Relaxed crystal structures

GaZr4Se8 (R-3m), relaxed in r2SCAN+rVV10:
{"group": "R-3m", "cell": {"a": 7.514, "c": 20.455}, "sites": [["Ga", "3a", 0, 0, 0], ["Zr", "3b", 0, 0, 0.5], ["Zr", "9d", 0.5, 0, 0.5], ["Se", "6c", 0, 0, 0.2444], ["Se", "18h", 0.1663, 0.8337, 0.5793]]}

La3GaSe2 (Fddd), relaxed in r2SCAN+rVV10:
{"group": "Fddd", "origin": 2, "cell": {"a": 12.334, "b": 8.775, "c": 25.994}, "sites": [["La", "16f", 0.125, 0.3785, 0.125], ["La", "32h", 0.1264, 0.3739, 0.4587], ["Ga", "16g", 0.125, 0.125, 0.7087], ["Se", "16g", 0.125, 0.125, 0.0427], ["Se", "16g", 0.125, 0.125, 0.374]]}

TlGaSe2 (I4/mcm), relaxed in r2SCANh:
{"group": "I4/mcm", "cell": {"a": 8.126, "c": 6.447}, "sites": [["Tl", "4a", 0, 0, 0.25], ["Ga", "4b", 0, 0.5, 0.25], ["Se", "8h", 0.1585, 0.6585, 0]]}
